Relaxed structures from a DFT study of the 180° domain wall on (11-20) in wurtzite Al0.833Mg0.083Ti0.083N

They can include metastable forms and reference structures, such as a clean host or a free molecule. Learned potentials proposed many of the starting structures, and made any amorphous part.

The alloy with the wall at one place (Al100Mg10N120Ti10), relaxed in r2SCAN+rVV10:
240
Lattice="9.98 0 -0.0011 0 10.8925 0.0101 -0.0029 2.7443 23.6628" pbc="T T T"
N 2.622 3.008 0.815
N 7.812 3.015 0.843
Al 9.782 3.018 0.813
Mg 4.745 3.062 0.844
N 0.272 4.818 0.814
Al 2.208 4.786 0.843
Al 7.236 4.8 0.807
N 7.823 8.375 0.807
Al 9.784 8.423 0.813
N 2.807 8.473 0.801
Al 2.205 10.241 0.803
Ti 7.357 10.228 0.814
N 0.257 10.252 0.83
N 5.367 4.954 0.852
Al 4.702 8.416 0.884
N 5.427 10.13 0.942
N 2.823 0.303 2.346
N 0.373 7.474 2.262
Ti 4.762 0.29 2.398
N 7.819 0.302 2.437
Al 9.751 0.301 2.411
N 0.291 2.102 2.396
Al 2.193 2.123 2.352
Al 7.258 2.11 2.379
N 2.813 5.718 2.383
Al 4.7 5.736 2.354
N 7.831 5.747 2.367
Al 9.757 5.734 2.353
Al 2.227 7.54 2.364
N 5.299 7.519 2.4
Al 7.187 7.543 2.39
N 5.385 2.051 2.534
N 2.842 8.524 3.837
N 2.804 2.973 3.939
N 0.29 4.815 3.949
Al 2.224 4.798 3.943
N 5.339 4.805 3.925
Al 4.697 8.44 3.937
Mg 9.752 8.449 3.948
N 7.669 8.461 3.927
Al 4.699 2.991 4.003
N 7.83 2.975 3.983
Al 9.759 2.996 3.973
Ti 7.267 4.816 3.952
Al 2.22 10.273 3.962
N 5.303 10.267 4.025
Al 7.229 10.255 3.999
N 0.363 10.403 3.962
N 0.324 2.116 5.549
Al 2.225 2.112 5.542
N 5.31 2.096 5.544
N 2.851 5.571 5.485
Al 4.694 5.663 5.54
N 7.799 5.733 5.547
Mg 2.243 7.512 5.519
N 5.291 7.508 5.513
Al 7.24 7.556 5.477
N 2.816 11.19 5.536
Al 4.695 11.221 5.547
N 7.814 11.186 5.536
Al 9.74 11.2 5.518
Al 7.209 2.084 5.563
Al 9.754 5.733 5.554
N 0.225 7.486 5.644
N 5.367 4.746 6.994
N 2.809 2.987 7.112
Al 4.713 3.01 7.106
N 7.822 2.982 7.103
Al 9.725 2.998 7.118
N 0.289 4.787 7.097
Al 2.222 4.82 7.079
Al 7.205 4.767 7.096
Ti 4.752 8.488 7.114
N 7.759 8.5 7.061
Al 9.737 8.462 7.081
N 0.312 10.284 7.105
Al 2.221 10.324 7.117
N 5.328 10.341 7.108
Al 7.238 10.334 7.103
N 2.888 8.566 7.221
N 2.693 5.818 8.54
N 0.321 2.098 8.684
Al 2.237 2.111 8.696
N 5.326 2.108 8.651
Al 7.216 2.112 8.677
Mg 4.699 5.67 8.679
N 7.794 5.702 8.666
Al 9.789 5.712 8.671
Al 2.197 7.548 8.68
N 0.243 7.588 8.693
Ti 7.305 7.553 8.664
N 5.406 7.664 8.726
N 2.811 11.188 8.68
Al 4.702 11.233 8.701
N 7.81 11.187 8.674
Al 9.726 11.199 8.668
N 2.867 2.891 10.245
N 7.817 2.979 10.237
Al 9.711 3.021 10.25
Mg 2.244 4.82 10.237
N 0.334 10.291 10.238
N 5.302 10.271 10.239
Al 7.187 10.35 10.242
Al 4.73 2.983 10.268
N 0.178 4.822 10.254
Al 7.207 4.76 10.28
N 2.802 8.476 10.258
Al 4.689 8.503 10.274
N 7.836 8.541 10.257
Al 9.768 8.501 10.255
Al 2.235 10.294 10.251
N 5.352 4.756 10.373
N 5.351 1.996 11.701
N 0.34 2.097 11.795
Al 2.274 2.091 11.788
Al 7.21 2.089 11.793
Al 4.7 5.738 11.813
N 7.797 5.742 11.821
Al 9.773 5.744 11.792
Al 2.225 7.537 11.795
Ti 7.281 7.544 11.835
N 0.262 7.567 11.791
N 5.348 7.571 11.788
N 2.794 11.171 11.817
Al 4.715 11.206 11.781
N 7.826 11.19 11.78
Al 9.737 11.236 11.752
N 2.808 5.833 11.883
Mg 5.329 3.048 13.421
N 7.451 3.011 13.4
Al 0.431 3.075 13.405
N 2.356 3.051 13.444
N 9.837 4.835 13.437
N 2.334 8.483 13.425
Al 2.906 10.241 13.436
N 4.832 10.263 13.445
Al 7.885 10.287 13.405
N 9.815 10.259 13.417
Al 7.918 4.78 13.477
Al 2.929 4.871 13.477
N 4.814 4.954 13.47
Al 0.427 8.446 13.456
Al 5.363 8.489 13.477
N 7.312 8.507 13.498
N 9.766 7.499 14.885
N 7.326 11.225 14.944
Al 2.936 2.158 14.995
Al 7.893 2.173 14.961
N 9.823 2.156 14.992
Al 0.429 5.749 14.988
Al 5.411 5.743 14.984
N 7.318 5.731 15
N 2.316 5.763 15.026
Al 7.935 7.501 14.998
Al 2.923 7.565 14.99
N 4.848 7.559 14.988
Ti 0.403 11.222 14.983
N 2.321 11.216 14.984
Al 5.381 11.215 14.969
N 4.785 2.044 15.094
Al 5.394 3.025 16.545
N 4.826 4.829 16.531
N 2.448 8.553 16.453
N 2.32 3.014 16.558
N 7.321 3.013 16.557
Al 0.438 3.071 16.594
Al 2.907 4.84 16.581
Al 7.906 4.834 16.568
N 9.795 4.842 16.556
Mg 0.442 8.416 16.581
Al 5.364 8.444 16.552
N 7.338 8.433 16.574
Al 2.957 10.276 16.569
N 4.908 10.286 16.555
Ti 7.822 10.294 16.571
N 9.724 10.42 16.601
Al 2.918 2.145 18.133
N 4.824 2.122 18.112
N 9.812 2.143 18.143
Al 7.917 2.173 18.141
N 2.272 5.607 18.133
Al 5.414 5.678 18.11
N 7.325 5.709 18.136
Mg 2.852 7.536 18.135
N 4.96 7.516 18.122
N 2.335 11.212 18.119
Al 5.384 11.253 18.088
Al 0.42 5.717 18.166
Al 7.927 7.497 18.175
N 7.304 11.229 18.182
Al 0.436 11.251 18.178
N 9.784 7.492 18.271
N 4.779 4.776 19.579
N 4.793 10.327 19.63
Al 0.434 3.043 19.714
N 2.318 2.998 19.712
N 7.313 3.024 19.71
Al 5.399 3.053 19.651
Al 2.91 4.83 19.692
Al 7.92 4.847 19.729
N 9.812 4.809 19.728
Al 0.436 8.457 19.738
Ti 5.378 8.455 19.694
N 7.335 8.493 19.726
Al 2.844 10.295 19.705
Al 7.944 10.289 19.718
N 9.821 10.309 19.706
N 2.305 8.548 19.819
N 4.778 12.943 21.147
Mg 5.382 5.732 21.271
Al 0.415 5.755 21.285
N 2.313 5.767 21.264
N 7.434 5.768 21.271
Al 7.951 7.537 21.306
Al 2.869 7.581 21.314
N 9.831 7.585 21.315
N 4.772 7.722 21.297
Al 0.441 11.212 21.278
N 2.342 11.214 21.286
Ti 5.371 11.204 21.271
N 7.328 11.209 21.279
Al 2.874 13.031 21.277
Al 7.943 13.037 21.255
N 9.824 13.002 21.266
N 2.305 3.027 22.828
N 7.466 3.023 22.84
Al 0.386 3.071 22.819
Mg 5.329 3.051 22.819
N 9.822 4.844 22.841
Al 2.925 4.851 22.844
Al 7.898 4.872 22.824
Al 0.419 8.505 22.84
N 7.342 8.493 22.807
Al 7.942 10.236 22.809
Al 2.866 10.279 22.837
N 9.836 10.3 22.801
N 4.738 4.84 22.852
N 2.333 8.507 22.877
Al 5.414 8.513 22.861
N 4.824 10.31 22.872

The alloy with the wall at one place (Al100Mg10N120Ti10), relaxed in r2SCAN+rVV10:
240
Lattice="9.98 0 -0.0022 0 10.8925 0.0087 -0.0055 2.7411 23.6655" pbc="T T T"
N 2.681 3.006 0.772
Mg 4.789 3.04 0.803
N 7.787 3.005 0.834
Al 9.733 3.036 0.786
N 0.261 4.8 0.816
Al 2.216 4.8 0.838
Al 9.757 8.425 0.83
N 2.844 8.471 0.801
Al 4.737 8.462 0.845
N 0.325 10.214 0.774
Al 2.289 10.23 0.795
N 5.312 10.243 0.834
Al 7.205 10.246 0.799
Al 7.226 4.796 0.885
N 5.375 4.946 0.861
N 7.799 8.465 0.887
N 0.372 7.466 2.249
N 2.788 0.303 2.341
Al 4.699 0.303 2.341
N 7.831 0.294 2.332
Ti 9.79 0.304 2.347
Al 2.26 2.132 2.329
Al 2.239 7.522 2.331
N 0.316 2.139 2.378
Al 7.19 2.141 2.384
N 2.818 5.712 2.392
Al 4.71 5.723 2.368
N 7.832 5.734 2.407
Al 9.732 5.716 2.366
N 5.304 7.541 2.378
Al 7.179 7.491 2.404
N 5.35 2.014 2.478
N 2.817 8.513 3.829
N 2.806 2.973 3.927
Al 4.718 2.998 3.923
N 5.324 4.794 3.9
Al 4.679 8.418 3.917
Al 2.257 10.273 3.921
N 5.29 10.254 3.941
N 7.82 2.999 3.953
Al 9.718 3.041 3.974
N 0.321 4.821 3.952
Al 2.235 4.801 3.957
Al 7.215 4.815 3.956
Mg 9.785 8.396 3.953
N 7.672 8.45 3.961
Ti 7.226 10.254 3.957
N 0.334 10.4 3.958
N 0.322 2.116 5.528
Al 2.228 2.118 5.514
N 5.299 2.09 5.493
Al 7.193 2.143 5.517
N 2.853 5.568 5.519
Al 4.709 5.631 5.484
N 7.798 5.698 5.513
Al 9.712 5.721 5.544
Mg 2.227 7.494 5.514
N 5.296 7.485 5.477
Al 7.248 7.49 5.546
N 2.802 11.176 5.512
Al 4.69 11.226 5.469
N 7.813 11.197 5.548
Al 9.745 11.219 5.548
N 0.216 7.476 5.65
Al 4.708 3.03 7.033
N 5.361 4.747 6.963
N 5.337 10.31 7.011
N 2.804 2.975 7.107
N 7.815 2.992 7.077
Al 9.709 3.014 7.087
N 0.297 4.786 7.101
Al 2.211 4.811 7.091
Al 7.209 4.814 7.087
Ti 4.745 8.435 7.088
Al 9.69 8.425 7.099
N 7.753 8.464 7.102
N 0.299 10.273 7.093
Al 2.2 10.276 7.076
Al 7.256 10.261 7.103
N 2.869 8.531 7.22
N 5.352 2.026 8.527
N 0.289 2.078 8.647
Al 7.238 2.099 8.615
Mg 4.712 5.706 8.643
N 7.825 5.751 8.637
Ti 4.729 11.186 8.648
Al 2.188 2.133 8.677
N 2.663 5.738 8.657
Al 9.731 5.739 8.657
Al 2.18 7.526 8.701
Al 7.239 7.539 8.69
N 0.284 7.574 8.692
N 5.354 7.698 8.69
N 2.795 11.201 8.659
N 7.786 11.169 8.667
Al 9.701 11.178 8.662
Mg 4.719 3.043 10.191
N 7.831 3.007 10.167
Al 9.817 3.045 10.194
N 0.277 4.831 10.232
Al 2.223 4.819 10.216
N 5.403 4.808 10.204
Al 7.198 4.86 10.209
N 2.761 8.475 10.222
Al 4.676 8.483 10.245
N 7.804 8.477 10.226
Al 9.731 8.491 10.222
Al 2.204 10.24 10.212
Al 7.231 10.226 10.2
N 0.293 10.286 10.198
N 5.296 10.278 10.248
N 2.62 2.989 10.261
Ti 7.866 2.106 11.829
Al 7.925 7.515 11.848
N 2.331 11.171 11.84
N 7.308 11.174 11.848
Al 2.848 2.076 11.869
N 9.801 2.094 11.887
N 7.487 5.744 11.867
Al 0.372 5.767 11.862
N 2.316 5.763 11.875
Mg 5.35 5.788 11.869
Al 2.886 7.552 11.889
N 9.841 7.56 11.859
N 4.77 7.689 11.887
Al 0.416 11.165 11.875
Al 5.364 11.157 11.916
N 4.785 2.007 11.968
N 9.753 10.212 13.303
N 2.322 3.032 13.415
Ti 5.332 3.032 13.448
N 7.305 3.053 13.45
Al 2.853 4.845 13.418
N 9.832 4.844 13.439
Al 7.949 4.868 13.396
Al 0.426 8.482 13.383
N 2.31 8.472 13.438
Al 5.366 8.471 13.406
N 7.295 8.477 13.393
Al 2.912 10.29 13.427
N 4.842 10.264 13.445
Al 7.925 10.278 13.414
Al 0.426 3.045 13.469
N 4.738 4.8 13.561
N 2.425 11.256 14.881
Al 2.876 2.104 14.999
Al 7.921 2.122 15.046
N 9.759 2.253 15.008
Al 0.425 5.726 15.017
N 2.311 5.731 14.997
Al 5.354 5.741 15.043
N 7.295 5.7 15.008
Al 2.892 7.544 14.993
N 4.84 7.552 14.974
Ti 7.849 7.551 14.989
N 9.761 7.552 14.982
Mg 0.413 11.193 14.989
Al 5.391 11.172 14.994
N 7.33 11.199 14.978
N 4.839 2.105 15.066
N 2.264 8.318 16.534
Al 7.92 10.286 16.544
Al 0.41 3.049 16.564
N 2.317 3.041 16.564
N 7.295 3.035 16.59
Al 5.399 3.07 16.591
Al 2.894 4.848 16.584
N 4.806 4.836 16.586
Al 7.91 4.828 16.605
N 9.799 4.862 16.587
Al 5.36 8.42 16.572
Al 0.421 8.45 16.616
N 7.306 8.463 16.595
Mg 2.83 10.262 16.554
N 4.943 10.251 16.566
N 9.772 10.213 16.696
N 4.771 7.49 18.03
N 9.797 2.135 18.141
N 4.796 2.193 18.149
Al 5.374 5.749 18.148
N 7.297 5.739 18.144
Al 2.887 7.541 18.11
Al 0.439 11.216 18.133
Ti 5.318 11.223 18.133
N 7.305 11.24 18.108
Al 2.857 2.156 18.152
Al 7.914 2.179 18.15
Al 0.425 5.733 18.167
N 2.311 5.712 18.16
Al 7.923 7.518 18.153
N 9.796 7.521 18.156
N 2.303 11.292 18.237
N 2.3 8.538 19.597
Al 0.427 3.046 19.705
N 2.321 3.032 19.721
N 7.296 3.034 19.715
Al 5.384 3.073 19.746
Al 2.903 4.844 19.741
Al 7.891 4.848 19.718
N 9.78 4.828 19.711
N 4.819 4.854 19.708
Al 0.44 8.437 19.707
Mg 5.321 8.42 19.726
N 7.44 8.466 19.715
Al 2.851 10.304 19.709
Ti 7.895 10.274 19.698
N 9.809 10.307 19.744
N 4.786 10.406 19.73
N 2.258 5.619 21.285
Al 0.422 5.724 21.296
Al 5.395 5.747 21.314
N 7.327 5.723 21.286
Mg 2.895 7.549 21.321
Al 7.918 7.507 21.297
N 9.822 7.55 21.293
Al 0.44 11.234 21.299
N 2.322 11.208 21.318
Al 5.345 11.239 21.3
N 7.282 11.261 21.265
Al 2.903 13.025 21.284
N 4.806 13.012 21.281
N 9.802 13.018 21.272
Al 7.916 13.079 21.28
N 4.918 7.501 21.42
N 4.802 4.749 22.747
N 2.327 3.018 22.836
Al 5.37 3.045 22.82
N 7.313 3.021 22.835
Al 0.434 3.073 22.794
Al 2.915 4.825 22.821
Al 7.86 4.822 22.846
N 9.77 4.811 22.841
Al 0.412 8.488 22.844
Al 2.924 10.275 22.848
N 4.907 10.308 22.85
N 9.737 10.299 22.8
Al 5.369 8.471 22.862
N 7.392 8.459 22.854
Ti 7.806 10.276 22.867
N 2.273 8.59 22.954

The alloy with the wall at one place (Al100Mg10N120Ti10), relaxed in r2SCAN+rVV10:
240
Lattice="9.98 0 0 0 10.8925 0 -0.0108 2.76 23.6633" pbc="T T T"
N 2.683 3.006 0.772
Mg 4.791 3.04 0.802
N 7.789 3.005 0.833
Al 9.735 3.035 0.788
N 0.263 4.8 0.815
Al 2.218 4.8 0.836
Al 9.759 8.425 0.832
N 2.846 8.471 0.801
Al 4.739 8.462 0.845
N 0.326 10.214 0.773
Al 2.291 10.23 0.794
N 5.315 10.243 0.832
Al 7.207 10.247 0.798
Al 7.228 4.796 0.884
N 5.377 4.945 0.86
N 7.801 8.465 0.886
N 0.374 7.466 2.248
N 2.79 0.302 2.34
Al 4.702 0.303 2.338
N 7.834 0.294 2.331
Ti 9.793 0.304 2.349
Al 2.262 2.131 2.328
Al 2.241 7.521 2.331
N 0.318 2.139 2.379
Al 7.193 2.14 2.384
N 2.82 5.712 2.391
Al 4.712 5.723 2.368
N 7.834 5.734 2.406
Al 9.734 5.716 2.366
N 5.306 7.54 2.377
Al 7.181 7.49 2.403
N 5.353 2.014 2.476
N 2.819 8.512 3.83
N 2.809 2.972 3.925
Al 4.722 2.997 3.921
N 0.324 4.821 3.95
N 5.327 4.793 3.899
Al 4.682 8.417 3.917
Al 2.26 10.272 3.921
N 5.293 10.253 3.936
N 7.824 2.998 3.954
Al 9.722 3.041 3.979
Al 2.238 4.801 3.956
Al 7.218 4.814 3.955
N 7.675 8.45 3.96
Mg 9.788 8.395 3.957
Ti 7.229 10.254 3.955
N 0.338 10.399 3.958
N 0.325 2.115 5.531
Al 2.231 2.116 5.51
N 5.303 2.09 5.492
Al 7.198 2.141 5.517
N 2.857 5.566 5.519
Al 4.713 5.63 5.482
N 7.8 5.697 5.511
Al 9.714 5.722 5.54
Mg 2.228 7.493 5.516
N 5.296 7.483 5.477
Al 7.247 7.489 5.543
N 2.805 11.175 5.513
Al 4.692 11.225 5.462
N 7.819 11.195 5.546
Al 9.75 11.219 5.55
N 0.218 7.478 5.653
Al 4.707 3.032 7.032
N 5.374 4.74 6.96
N 5.343 10.298 6.991
N 2.812 2.98 7.1
N 7.825 2.989 7.08
Al 9.715 3.01 7.101
N 0.295 4.779 7.088
Al 2.206 4.81 7.094
Al 7.218 4.806 7.084
Ti 4.738 8.436 7.09
Al 9.691 8.43 7.106
N 7.764 8.468 7.096
N 0.31 10.276 7.099
Al 2.207 10.279 7.087
Al 7.253 10.256 7.101
N 2.86 8.534 7.228
N 5.344 2.034 8.51
N 0.303 2.08 8.648
Al 2.224 2.117 8.65
Al 7.246 2.081 8.6
Mg 4.745 5.724 8.605
N 7.806 5.747 8.625
Al 9.782 5.747 8.634
N 2.821 11.208 8.645
Ti 4.77 11.189 8.627
N 7.763 11.169 8.648
Al 9.715 11.203 8.639
N 2.606 5.735 8.65
Al 2.181 7.511 8.675
Al 7.263 7.529 8.658
N 0.246 7.577 8.686
N 5.349 7.677 8.658
N 7.447 2.991 10.242
N 2.317 3.005 10.31
Mg 5.285 3.023 10.288
Al 0.405 3.053 10.285
Al 2.925 4.836 10.29
N 4.735 4.827 10.318
Al 7.891 4.847 10.285
N 9.817 4.817 10.292
Al 0.394 8.49 10.313
N 2.304 8.481 10.305
Al 5.413 8.48 10.347
N 7.337 8.467 10.314
Al 2.876 10.234 10.314
Al 7.914 10.224 10.286
N 4.829 10.281 10.33
N 9.815 10.284 10.274
Ti 7.882 2.104 11.817
Al 0.41 5.749 11.828
Mg 5.386 5.778 11.846
Al 7.936 7.527 11.825
Al 2.906 7.564 11.846
N 9.818 7.555 11.846
Al 0.427 11.146 11.841
N 2.317 11.174 11.822
N 7.289 11.154 11.825
Al 2.865 2.095 11.858
N 9.815 2.101 11.866
N 7.438 5.743 11.859
N 2.299 5.765 11.861
N 4.765 7.703 11.864
Al 5.377 11.141 11.901
N 4.769 1.997 11.971
N 9.757 10.212 13.301
N 2.328 3.037 13.415
N 7.3 3.049 13.443
N 9.828 4.85 13.428
Al 2.857 4.855 13.414
Al 7.942 4.868 13.398
Al 0.425 8.476 13.387
N 2.316 8.466 13.428
Al 5.356 8.47 13.414
N 7.295 8.469 13.397
Al 2.908 10.29 13.433
N 4.842 10.267 13.45
Al 7.922 10.276 13.417
Al 0.426 3.047 13.466
Ti 5.323 3.032 13.456
N 4.747 4.804 13.568
N 2.42 11.26 14.88
Al 2.873 2.108 14.999
Al 7.919 2.124 15.041
N 9.758 2.256 15.006
Al 0.424 5.725 15.008
N 2.31 5.732 14.995
Al 5.354 5.742 15.048
N 7.295 5.699 15.006
Al 2.888 7.544 14.988
N 4.837 7.551 14.977
Ti 7.849 7.551 14.99
N 9.762 7.551 14.983
Mg 0.409 11.195 14.984
Al 5.391 11.172 14.995
N 7.33 11.2 14.977
N 4.837 2.105 15.072
N 2.264 8.319 16.532
Al 7.92 10.287 16.544
N 2.315 3.042 16.565
N 7.294 3.036 16.588
Al 0.409 3.05 16.562
Al 5.399 3.072 16.594
Al 2.892 4.85 16.583
N 4.805 4.837 16.59
Al 7.91 4.828 16.604
N 9.799 4.863 16.585
Al 5.358 8.422 16.573
Al 0.421 8.451 16.614
N 7.305 8.465 16.595
Mg 2.828 10.264 16.553
N 4.942 10.253 16.567
N 9.772 10.214 16.697
N 4.771 7.491 18.03
N 9.797 2.136 18.141
Al 7.914 2.18 18.148
N 7.297 5.74 18.143
Al 5.374 5.751 18.149
Al 2.887 7.543 18.108
Al 0.44 11.217 18.132
Ti 5.318 11.224 18.133
N 7.305 11.241 18.108
Al 2.857 2.158 18.152
N 4.796 2.194 18.151
Al 0.425 5.734 18.164
N 2.311 5.714 18.16
Al 7.922 7.519 18.153
N 9.796 7.522 18.156
N 2.303 11.293 18.236
N 2.3 8.538 19.595
Al 0.427 3.046 19.703
N 2.321 3.032 19.721
N 7.297 3.034 19.714
Al 5.385 3.074 19.746
Al 2.903 4.845 19.74
Al 7.892 4.848 19.717
N 9.781 4.829 19.711
N 4.819 4.855 19.709
Al 0.44 8.438 19.705
Mg 5.322 8.421 19.726
N 7.441 8.467 19.714
Al 2.851 10.305 19.708
Ti 7.896 10.275 19.697
N 9.809 10.308 19.745
N 4.787 10.406 19.73
N 2.259 5.62 21.284
Al 0.423 5.724 21.294
Al 5.396 5.747 21.314
N 7.328 5.724 21.286
Mg 2.895 7.55 21.319
Al 7.919 7.508 21.296
N 9.824 7.55 21.294
Al 0.442 11.235 21.298
N 2.323 11.209 21.317
Al 5.346 11.239 21.299
N 7.283 11.262 21.265
Al 2.904 13.025 21.284
N 4.806 13.013 21.281
N 9.804 13.018 21.273
Al 7.917 13.08 21.279
N 4.919 7.501 21.42
N 4.804 4.749 22.747
N 2.328 3.018 22.836
Al 5.372 3.045 22.819
N 7.315 3.022 22.834
Al 0.436 3.073 22.793
Al 2.916 4.825 22.82
Al 7.862 4.822 22.845
N 9.771 4.811 22.842
Al 0.414 8.488 22.843
Al 2.926 10.275 22.847
N 4.908 10.308 22.849
N 9.739 10.299 22.801
Al 5.371 8.471 22.861
N 7.394 8.46 22.854
Ti 7.808 10.277 22.866
N 2.275 8.59 22.953

The alloy with the wall at one place (Al100Mg10N120Ti10), relaxed in r2SCAN+rVV10:
240
Lattice="9.98 0 0 0 10.8925 0 -0.0108 2.76 23.6633" pbc="T T T"
N 2.689 3.007 0.776
Mg 4.797 3.041 0.807
N 7.795 3.006 0.837
Al 9.741 3.036 0.792
N 0.269 4.801 0.819
Al 2.224 4.801 0.841
Al 9.765 8.425 0.836
N 2.852 8.472 0.805
Al 4.745 8.463 0.849
N 0.333 10.214 0.777
Al 2.297 10.231 0.799
N 5.321 10.244 0.837
Al 7.213 10.247 0.803
Al 7.233 4.797 0.889
N 5.383 4.946 0.864
N 7.808 8.466 0.89
N 2.797 0.303 2.345
Al 4.708 0.303 2.345
N 7.84 0.295 2.335
Al 2.269 2.132 2.332
N 0.381 7.467 2.252
Al 2.248 7.522 2.336
Ti 9.799 0.305 2.353
N 0.325 2.14 2.381
Al 7.199 2.141 2.388
N 2.827 5.713 2.396
Al 4.719 5.723 2.373
N 7.841 5.735 2.41
Al 9.741 5.716 2.372
N 5.313 7.541 2.382
Al 7.188 7.491 2.408
N 5.359 2.014 2.481
N 2.827 8.513 3.834
N 2.816 2.973 3.929
Al 4.728 2.998 3.926
N 5.333 4.794 3.905
Al 4.689 8.418 3.921
Al 2.267 10.272 3.925
N 5.3 10.254 3.944
N 7.83 2.999 3.955
Al 9.728 3.041 3.98
N 0.331 4.821 3.954
Al 2.245 4.802 3.962
Al 7.225 4.815 3.959
Mg 9.796 8.396 3.961
N 7.683 8.451 3.963
Ti 7.236 10.255 3.96
N 0.345 10.4 3.961
N 0.332 2.115 5.531
Al 2.238 2.117 5.515
N 5.31 2.09 5.496
Al 7.204 2.143 5.52
N 2.864 5.568 5.524
Al 4.72 5.631 5.491
N 7.808 5.698 5.515
Al 9.723 5.72 5.548
Mg 2.239 7.494 5.521
N 5.308 7.485 5.481
Al 7.259 7.49 5.547
N 2.813 11.175 5.517
Al 4.701 11.226 5.471
N 7.825 11.198 5.55
Al 9.756 11.219 5.554
N 0.228 7.475 5.655
Al 4.718 3.028 7.037
N 5.37 4.745 6.971
N 5.35 10.311 7.011
N 2.814 2.975 7.105
N 7.825 2.992 7.079
Al 9.719 3.011 7.096
N 0.309 4.783 7.099
Al 2.222 4.812 7.099
Al 7.22 4.813 7.089
Ti 4.758 8.435 7.094
Al 9.706 8.425 7.108
N 7.769 8.467 7.099
N 0.313 10.271 7.097
Al 2.213 10.277 7.084
Al 7.269 10.263 7.106
N 2.881 8.531 7.23
N 5.356 2.032 8.535
Al 7.249 2.101 8.618
Al 9.749 5.739 8.65
N 7.838 5.753 8.633
Ti 4.741 11.188 8.644
N 0.294 2.077 8.653
Al 2.195 2.136 8.671
N 2.665 5.734 8.671
Mg 4.728 5.692 8.656
Al 2.201 7.528 8.709
Al 7.258 7.542 8.677
N 0.298 7.581 8.702
N 5.367 7.696 8.691
N 2.803 11.196 8.667
N 7.798 11.164 8.671
Al 9.719 11.173 8.666
Mg 4.697 3.046 10.225
N 7.845 3.007 10.184
Al 9.773 3.021 10.225
N 0.267 4.825 10.24
Al 2.187 4.831 10.25
N 5.446 4.814 10.241
Al 7.22 4.87 10.221
N 7.825 8.467 10.241
Al 7.228 10.234 10.222
N 0.328 10.28 10.223
N 2.647 2.997 10.252
N 2.809 8.467 10.264
Al 4.698 8.465 10.273
Al 9.72 8.461 10.262
Al 2.221 10.255 10.259
N 5.324 10.289 10.259
N 0.215 2.094 11.838
Al 2.186 2.077 11.786
Ti 7.334 2.09 11.782
N 2.66 5.728 11.822
Mg 4.76 5.783 11.76
N 7.827 5.778 11.807
Al 9.763 5.772 11.784
Al 2.232 7.514 11.8
Al 7.199 7.538 11.758
N 0.309 7.558 11.794
N 5.334 7.696 11.797
N 7.79 11.146 11.768
N 2.816 11.196 11.77
Al 4.727 11.16 11.819
Al 9.754 11.163 11.783
N 5.418 1.993 11.864
N 9.78 10.197 13.344
N 2.37 3.026 13.422
Al 2.85 4.839 13.427
Al 7.916 4.856 13.431
Al 0.427 8.489 13.42
N 2.345 8.47 13.442
Al 5.361 8.499 13.435
N 7.321 8.487 13.449
Ti 5.296 3.044 13.488
Al 0.417 3.059 13.48
N 7.276 3.072 13.492
N 9.818 4.839 13.452
Al 2.893 10.273 13.461
N 4.846 10.274 13.452
Al 7.929 10.257 13.455
N 4.773 4.809 13.578
N 2.411 11.258 14.89
Al 2.872 2.101 15.006
Al 7.92 2.13 15.049
N 9.757 2.26 15.013
Al 0.43 5.723 15.009
N 2.313 5.728 14.997
N 7.29 5.706 15.015
Al 2.9 7.539 14.988
N 9.781 7.547 14.989
N 4.836 7.556 14.976
Ti 7.868 7.552 14.998
Mg 0.412 11.205 14.99
Al 5.406 11.171 14.988
N 7.334 11.209 14.985
N 4.832 2.096 15.081
Al 5.361 5.753 15.051
N 2.272 8.317 16.533
N 2.317 3.042 16.569
N 7.295 3.038 16.598
Al 0.41 3.053 16.569
Al 5.401 3.073 16.604
Al 2.896 4.849 16.587
N 4.808 4.839 16.591
Al 7.913 4.83 16.611
N 9.802 4.865 16.59
Al 5.365 8.425 16.575
Al 0.431 8.452 16.621
N 7.312 8.467 16.602
Mg 2.833 10.262 16.559
N 4.949 10.256 16.564
Al 7.925 10.288 16.553
N 9.777 10.215 16.702
N 4.777 7.492 18.032
N 9.801 2.137 18.147
N 7.302 5.743 18.148
Al 2.893 7.543 18.111
Al 0.444 11.218 18.137
Ti 5.321 11.224 18.134
N 7.308 11.243 18.113
Al 2.86 2.158 18.157
N 4.798 2.195 18.157
Al 7.917 2.181 18.156
Al 0.429 5.735 18.168
N 2.316 5.714 18.163
Al 5.378 5.752 18.153
Al 7.928 7.522 18.158
N 9.802 7.523 18.161
N 2.308 11.293 18.24
N 2.306 8.539 19.598
Al 0.431 3.048 19.709
N 2.325 3.033 19.726
N 7.301 3.036 19.72
Al 2.908 4.846 19.744
Al 7.896 4.85 19.722
N 9.786 4.83 19.716
N 4.824 4.856 19.712
Al 0.446 8.439 19.71
Mg 5.327 8.421 19.729
N 7.446 8.469 19.72
Al 2.857 10.306 19.712
Ti 7.901 10.276 19.702
N 9.814 10.309 19.75
N 4.792 10.408 19.732
Al 5.39 3.075 19.753
N 2.264 5.621 21.288
Al 0.429 5.725 21.299
Al 5.402 5.749 21.318
N 7.333 5.726 21.29
Al 7.925 7.509 21.301
Mg 2.901 7.551 21.323
N 9.829 7.551 21.299
Al 0.447 11.235 21.303
N 2.328 11.21 21.322
Al 5.351 11.24 21.303
N 7.288 11.263 21.269
Al 2.909 13.026 21.289
N 4.811 13.014 21.286
N 9.809 13.019 21.278
Al 7.922 13.081 21.285
N 4.924 7.503 21.423
N 2.334 3.019 22.84
Al 5.377 3.046 22.825
N 7.32 3.023 22.84
Al 0.441 3.074 22.798
N 4.809 4.75 22.751
Al 2.922 4.826 22.824
Al 7.868 4.823 22.849
N 9.777 4.812 22.846
Al 0.42 8.489 22.848
N 9.745 10.3 22.806
Al 5.376 8.472 22.866
N 7.399 8.461 22.858
Al 2.932 10.276 22.852
N 4.914 10.309 22.853
Ti 7.813 10.277 22.871
N 2.281 8.591 22.957
